Relaxed structures from a DFT study of interstitial H in amorphous In2O3

They can include metastable forms and reference structures, such as a clean host or a free molecule. Learned potentials proposed many of the starting structures, and made any amorphous part.

A periodic cell (1 H, 72 In and 108 O atoms, charge -1), relaxed in r2SCAN:
181
Lattice="13.4625 0 0 0 13.4625 0 0 0 13.4625" pbc="T T T"
O 4.275 8.512 0.046
In 0.381 2.995 0.173
O 0.47 6.159 0.225
O 1.181 8.896 0.181
O 7.214 7.162 0.286
O 12.226 9.46 0.487
In 6.972 13.323 0.515
O 9.448 4.553 0.579
H 0.257 9.032 0.552
In 5.047 10.482 0.66
In 5.234 6.745 0.793
In 12.407 0.022 0.884
O 5.375 1.223 0.874
O 2.957 10.846 0.878
O 12.266 4.128 0.976
In 10.874 7.87 0.961
O 8.214 1.532 1.108
O 10.907 1.541 1.085
In 8.688 10.387 1.217
O 0.223 11.82 1.163
O 2.263 3.635 1.366
O 6.59 4.118 1.446
O 3.214 6.504 1.504
O 2.857 0.319 1.603
In 8.059 5.77 1.579
In 2.723 8.645 1.79
O 5.754 12.085 1.84
O 8.387 12.325 1.817
O 0.03 1.793 1.914
In 12.798 5.963 1.947
In 9.656 0.358 2.409
In 1.955 11.878 2.448
O 9.549 7.101 2.45
In 12.612 10.22 2.467
O 4.669 9.359 2.588
In 7.759 2.844 2.689
In 11.709 2.774 2.668
O 6.125 6.424 2.746
O 10.426 10.082 2.715
In 4.68 0.263 2.793
O 12.514 7.954 2.783
In 1.879 1.843 2.854
In 2.741 5.019 2.919
O 1.226 9.825 2.917
O 11.475 12.927 2.927
O 7.67 9.767 2.953
O 0.892 5.9 3.261
O 9.688 2.158 3.54
O 11.87 4.732 3.596
O 8.278 4.793 3.551
In 6.245 8.308 3.556
In 6.983 11.691 3.686
O 1.206 13.429 3.717
O 3.571 11.928 3.844
O 6.382 0.225 3.95
O 6.231 2.927 4.047
O 2.74 7.993 4.027
In 9.481 8.544 4.02
O 3.538 1.421 4.237
In 0.649 7.943 4.234
O 1.796 3.495 4.268
In 6.26 4.986 4.41
In 10.038 5.377 4.395
O 4.114 5.018 4.492
O 12.709 11.147 4.512
In 10.588 11.462 4.511
O 12.364 1.995 4.568
In 3.855 9.878 4.591
O 8.728 12.405 4.66
In 12.859 13.385 4.694
In 0.159 4.653 4.884
O 7.742 7.816 4.957
O 10.624 7.1 5.22
O 5.851 10.668 5.246
In 2.68 13.181 5.308
O 5.053 8.09 5.374
In 6.498 1.549 5.564
O 10.031 9.812 5.636
In 10.592 1.887 5.712
O 1.205 6.364 5.741
In 3.444 6.692 5.7
In 3.23 3.074 5.813
O 11.065 13.126 5.936
O 10.259 4.013 6.025
O 13.09 8.676 5.98
O 2.374 10.318 6.003
O 8.539 1.702 6.306
O 6.784 4.514 6.426
In 0.252 10.668 6.436
O 0.834 12.727 6.352
In 6.819 8.913 6.477
In 8.622 12.883 6.708
O 1.877 1.744 6.803
O 4.909 2.273 6.796
O 13.132 4.21 6.776
In 11.072 8.404 6.758
O 3.875 12.877 7.042
O 6.6 13.426 7.028
O 3.686 4.883 7.141
In 8.535 3.828 7.281
In 5.665 11.569 7.294
O 7.681 10.743 7.405
In 0.627 7.291 7.518
O 2.91 7.563 7.537
O 11.624 1.694 7.634
In 11.416 4.954 7.659
In 0.144 2.475 7.888
In 2.923 9.661 7.896
O 4.988 9.697 7.904
In 5.436 3.996 8.039
O 9.504 5.579 8.081
O 12.051 6.94 8.079
O 7.097 7.759 8.148
In 2.014 13.398 8.124
O 12.595 11.252 8.213
In 11.671 13.124 8.225
O 0.911 9.209 8.3
O 9.63 12.529 8.445
In 5.08 0.7 8.455
O 10.212 8.841 8.607
O 9.112 2.85 9.005
In 3.073 5.958 8.963
In 9.11 10.534 9.034
O 2.252 11.46 9.012
O 0.252 0.505 9.061
O 6.024 2.289 9.248
O 1.067 6.153 9.209
O 12.152 3.807 9.273
O 1.403 3.255 9.376
O 6.947 4.837 9.352
In 8.249 6.546 9.372
O 5.462 12.28 9.513
O 3.308 0.799 9.618
In 5.886 8.656 9.572
In 0.323 10.429 9.831
O 4.145 4.375 9.892
In 11.272 7.619 9.989
In 10.81 2.441 10.104
O 4.374 7.191 10.079
O 11.414 0.44 10.394
In 7.602 2.822 10.394
In 0.221 4.684 10.395
O 7.597 9.8 10.399
In 2.987 2.699 10.529
In 3.601 11.808 10.602
O 10.098 11.115 10.827
O 6.816 7.182 10.94
O 4.801 9.962 10.891
In 5.647 5.435 11.034
O 9.527 7.123 11
O 12.55 8.961 11.021
In 0.048 0.133 11.07
O 12.366 6.163 11.246
O 2.032 9.948 11.216
In 6.517 11.356 11.318
O 9.087 1.663 11.482
O 13.198 11.564 11.541
In 9.775 13.062 11.537
In 3.461 8.446 11.569
O 2.185 6.819 11.691
O 11.062 3.505 11.928
O 2.181 12.839 11.915
O 6.757 3.803 11.961
O 1.387 3.889 12.022
In 0.301 7.568 12.136
O 7.751 12.807 12.133
In 8.017 8.38 12.159
O 3.893 2.254 12.315
In 11.397 10.504 12.319
O 4.882 12.199 12.505
O 13.391 1.143 12.792
O 4.559 5.215 12.914
In 11.1 5.351 12.871
In 1.378 11.043 12.917
In 3.656 0.368 13.131
In 2.408 5.371 13.228
O 10.892 12.393 13.244
In 9.617 2.628 13.27
O 9.647 9.207 13.262
O 6.989 10.158 13.253
In 5.444 3.207 13.452

A periodic cell (1 H, 72 In and 108 O atoms, charge -1), relaxed in HSE06:
181
Lattice="13.4625 0 0 0 13.4625 0 0 0 13.4625" pbc="T T T"
O 4.252 8.513 0.041
O 1.175 8.987 0.138
In 0.451 3 0.212
O 0.485 6.298 0.301
O 7.208 7.151 0.266
H 0.268 9.1 0.525
O 12.191 9.455 0.489
In 6.987 13.324 0.514
O 9.456 4.539 0.623
In 5.045 10.489 0.675
In 5.234 6.77 0.798
In 12.434 0.05 0.862
O 5.397 1.227 0.858
In 10.828 7.868 0.885
O 2.969 10.867 0.869
O 12.327 4.165 0.978
O 8.228 1.538 1.09
O 10.933 1.578 1.052
O 0.225 11.837 1.139
In 8.664 10.385 1.225
O 2.293 3.585 1.433
O 6.602 4.124 1.434
O 3.209 6.521 1.52
O 2.892 0.319 1.599
In 8.068 5.796 1.577
In 2.71 8.669 1.77
O 5.774 12.092 1.838
O 8.413 12.338 1.803
O 0.043 1.802 1.925
In 12.807 5.996 1.99
In 9.684 0.383 2.338
O 9.538 7.171 2.414
In 1.953 11.87 2.425
In 12.615 10.174 2.46
O 4.66 9.332 2.587
In 11.717 2.796 2.65
In 7.817 2.884 2.653
O 6.151 6.435 2.737
O 10.424 10.105 2.721
In 4.691 0.259 2.773
In 1.905 1.841 2.858
In 2.739 5.005 2.919
O 12.544 7.956 2.854
O 1.237 9.825 2.887
O 7.636 9.794 2.941
O 11.476 12.963 2.899
O 0.898 5.858 3.294
O 9.701 2.161 3.497
O 11.87 4.738 3.605
O 8.3 4.831 3.55
In 6.257 8.31 3.559
In 6.972 11.681 3.712
O 1.226 13.422 3.682
O 3.557 11.865 3.823
O 6.322 0.173 3.999
O 6.304 2.895 4.023
In 9.517 8.554 4.027
O 2.719 7.997 4.06
O 3.531 1.383 4.252
O 1.82 3.477 4.313
In 0.654 7.91 4.288
In 6.262 4.943 4.379
In 10.054 5.365 4.435
O 12.724 11.162 4.443
O 12.351 2.012 4.545
O 4.139 5.054 4.45
In 10.595 11.489 4.479
In 3.848 9.845 4.6
In 12.872 13.421 4.618
O 8.713 12.355 4.702
In 0.167 4.616 4.909
O 7.762 7.9 4.959
O 10.621 7.098 5.249
O 5.826 10.662 5.27
In 2.722 13.117 5.266
O 5.059 8.081 5.359
In 6.514 1.528 5.556
O 10.128 9.819 5.604
In 10.61 1.866 5.718
In 3.449 6.675 5.672
O 1.169 6.345 5.768
In 3.202 3.028 5.861
O 11.136 13.123 5.885
O 10.251 3.989 6.031
O 2.356 10.284 6.03
O 13.172 8.706 6.071
O 8.556 1.659 6.294
In 0.265 10.738 6.31
O 0.879 12.774 6.282
O 6.797 4.474 6.404
In 6.797 8.922 6.483
In 8.591 12.845 6.721
O 4.922 2.254 6.767
O 13.074 4.161 6.775
In 11.129 8.434 6.76
O 1.85 1.839 6.956
O 3.869 12.884 7.023
O 6.592 13.407 7.041
O 3.713 4.843 7.119
In 8.539 3.799 7.267
In 5.637 11.556 7.314
O 7.658 10.736 7.434
O 2.935 7.517 7.497
O 11.609 1.656 7.642
In 0.645 7.236 7.58
In 11.398 4.976 7.664
In 2.89 9.612 7.916
O 4.952 9.69 7.917
In 0.082 2.472 7.96
In 5.446 3.971 8.013
O 9.473 5.559 8.072
O 12.057 6.943 8.103
O 12.67 11.173 8.117
In 2.015 13.408 8.1
O 7.09 7.779 8.152
In 11.706 13.069 8.176
In 5.081 0.691 8.447
O 9.692 12.464 8.378
O 10.263 8.882 8.591
O 1.058 8.957 8.656
In 3.119 5.962 8.931
O 0.196 0.332 9.005
O 9.07 2.86 9.014
In 9.11 10.52 9.049
O 2.249 11.455 8.965
O 1.114 5.82 9.057
O 6.037 2.28 9.21
O 12.088 3.839 9.275
O 6.888 4.852 9.349
In 8.219 6.532 9.354
O 5.431 12.277 9.517
O 3.314 0.825 9.566
In 5.881 8.653 9.577
O 1.096 2.867 9.766
In 0.353 10.465 9.809
O 4.093 4.339 9.88
In 11.264 7.652 9.996
In 10.77 2.457 10.097
O 4.355 7.185 10.096
O 11.39 0.482 10.398
In 7.567 2.829 10.397
O 7.593 9.813 10.407
In 2.975 2.668 10.532
In 0.173 4.642 10.455
In 3.578 11.776 10.594
O 10.1 11.147 10.827
O 6.8 7.176 10.931
O 9.495 7.171 10.938
O 4.822 9.945 10.886
In 0.029 0.211 11.036
In 5.607 5.44 11.026
O 12.516 8.998 11.047
O 2.117 10.077 11.234
O 12.373 6.182 11.255
In 6.503 11.355 11.33
O 9.053 1.678 11.486
O 13.216 11.61 11.497
In 9.775 13.082 11.543
In 3.438 8.487 11.563
O 2.113 6.91 11.655
O 11.013 3.542 11.914
O 6.694 3.803 11.939
O 2.21 12.891 11.894
O 1.373 4.026 12.125
In 7.996 8.384 12.144
O 7.754 12.795 12.137
In 0.241 7.62 12.168
O 3.874 2.264 12.326
In 11.419 10.547 12.308
O 4.881 12.191 12.501
O 13.428 1.172 12.788
O 4.536 5.256 12.917
In 11.129 5.336 12.918
In 1.394 11.127 12.901
In 3.682 0.368 13.123
In 2.392 5.505 13.218
O 10.925 12.433 13.219
In 9.613 2.642 13.256
O 9.612 9.23 13.251
O 6.967 10.155 13.262
In 5.421 3.225 13.459

A periodic cell (72 In and 108 O atoms), relaxed in r2SCAN:
180
Lattice="13.4625 0 0 0 13.4625 0 0 0 13.4625" pbc="T T T"
O 4.358 8.526 0.015
O 1.462 8.798 0.006
In 5.367 3.249 0.097
O 9.296 4.791 0.098
O 11.976 6.785 0.199
O 7.225 7.238 0.302
O 12.363 9.609 0.334
In 6.99 13.38 0.439
In 5.04 10.54 0.559
O 5.402 1.25 0.822
In 5.245 6.778 0.798
O 2.975 10.92 0.791
In 12.34 13.41 0.86
O 8.249 1.597 1.114
O 10.949 1.596 1.052
In 8.679 10.488 1.115
O 11.911 4.2 1.196
In 10.916 8.331 1.188
O 0.278 11.868 1.159
O 6.691 4.157 1.432
O 3.163 6.513 1.399
O 2.922 0.376 1.54
O 2.929 3.658 1.463
In 8.123 5.824 1.531
In 2.749 8.666 1.692
O 0.064 1.995 1.817
O 5.792 12.109 1.784
O 8.402 12.395 1.762
In 12.482 5.949 2.116
In 9.645 0.42 2.426
O 9.691 7.1 2.362
In 12.833 10.249 2.366
In 2.043 11.983 2.37
O 4.681 9.405 2.539
O 10.513 10.057 2.578
In 4.743 0.316 2.732
In 1.969 1.991 2.654
In 7.759 2.866 2.718
O 6.157 6.477 2.733
In 11.749 2.764 2.776
O 12.563 8.024 2.77
O 7.758 9.777 2.903
O 1.386 9.869 2.913
O 11.489 13.002 2.898
In 2.83 5.14 2.96
O 0.837 5.846 3.079
O 8.356 4.849 3.499
In 6.253 8.384 3.523
O 1.268 0.105 3.623
O 9.722 2.206 3.562
In 7.016 11.724 3.626
O 6.503 0.311 3.837
O 11.865 4.747 3.814
O 3.622 11.992 3.792
O 2.801 7.887 3.928
In 9.448 8.551 3.989
O 6.292 3.016 4.109
O 3.629 1.488 4.182
O 1.89 3.54 4.234
In 0.724 7.904 4.161
In 6.359 5.083 4.433
O 12.798 11.188 4.405
In 10.688 11.481 4.409
O 4.22 5.059 4.516
In 3.848 9.915 4.496
O 12.436 2.028 4.634
In 10.013 5.327 4.571
O 8.812 12.415 4.559
In 12.956 13.425 4.655
In 0.235 4.594 4.902
O 7.723 7.786 4.927
O 5.877 10.677 5.145
O 10.55 7.135 5.208
In 2.746 13.286 5.215
O 5.063 8.134 5.342
In 6.592 1.547 5.527
O 10.112 9.847 5.533
O 1.257 6.342 5.653
In 3.509 6.707 5.676
In 10.684 1.889 5.803
In 3.339 3.086 5.763
O 13.146 8.672 5.894
O 2.399 10.23 5.944
O 11.154 13.145 5.901
O 10.32 4 6.168
O 8.612 1.681 6.309
In 0.315 10.667 6.343
O 0.928 12.737 6.254
O 6.927 4.584 6.456
In 6.79 8.809 6.514
In 8.71 12.871 6.613
In 11.134 8.447 6.688
O 5.035 2.275 6.793
O 13.255 4.175 6.832
O 1.997 1.815 6.886
O 3.942 12.863 6.94
O 6.676 13.371 6.942
O 3.772 4.867 7.125
In 5.71 11.508 7.204
O 7.697 10.633 7.338
In 8.603 3.813 7.41
In 0.69 7.263 7.453
O 2.969 7.548 7.506
O 11.689 1.721 7.723
In 11.562 4.924 7.748
In 2.95 9.649 7.861
O 5.016 9.657 7.898
In 5.526 4.004 8.008
O 12.106 6.965 7.978
In 2.078 13.356 8.04
In 0.281 2.511 8.055
O 12.645 11.23 8.115
O 6.97 7.638 8.196
In 11.718 13.109 8.213
O 9.648 5.49 8.297
O 0.94 9.164 8.254
O 9.679 12.462 8.342
In 5.177 0.617 8.373
O 10.139 8.766 8.535
In 3.164 5.976 8.922
O 2.285 11.436 8.925
O 0.323 0.466 9.01
In 9.083 10.51 8.987
O 9.1 2.683 9.051
O 1.151 6.013 9.061
O 5.827 2.247 9.415
O 12.297 3.804 9.38
O 7.055 4.729 9.358
In 8.269 6.534 9.372
O 5.529 12.201 9.422
O 3.404 0.63 9.562
O 1.486 3.12 9.736
In 5.791 8.621 9.651
O 4.247 4.43 9.845
In 0.338 10.405 9.766
In 11.321 7.642 9.872
In 10.892 2.403 10.077
In 3.387 2.563 10.316
O 4.26 7.202 10.255
O 11.448 0.398 10.356
In 7.57 2.706 10.436
O 7.588 9.737 10.382
In 0.4 4.777 10.528
In 3.595 11.74 10.574
O 10.033 11.152 10.763
O 6.876 7.122 10.925
In 0.182 0.094 11.025
O 12.493 9.004 10.956
O 4.777 9.947 10.973
In 5.725 5.378 11.064
O 12.408 6.237 11.093
O 9.659 6.976 11.064
O 2.036 9.974 11.102
In 6.519 11.371 11.242
O 9.175 1.733 11.54
O 13.201 11.55 11.476
In 9.787 13.104 11.52
In 3.188 8.344 11.734
O 1.859 6.619 11.91
O 2.165 12.807 11.873
O 11.282 3.454 12.005
O 6.684 3.687 11.978
O 7.739 12.873 12.038
In 7.971 8.419 12.173
In 11.379 10.537 12.202
O 3.79 2.355 12.318
In 10.811 5.536 12.337
In 0.032 7.705 12.414
O 4.909 12.277 12.439
O 0.892 4.149 12.48
O 13.256 1.012 12.751
O 4.624 5.247 12.9
In 1.31 10.913 12.901
In 3.625 0.405 13.043
O 9.651 9.243 13.197
O 7.008 10.22 13.2
O 10.807 12.352 13.241
In 9.614 2.745 13.318
In 2.531 5.1 13.283
In 12.986 2.939 13.389
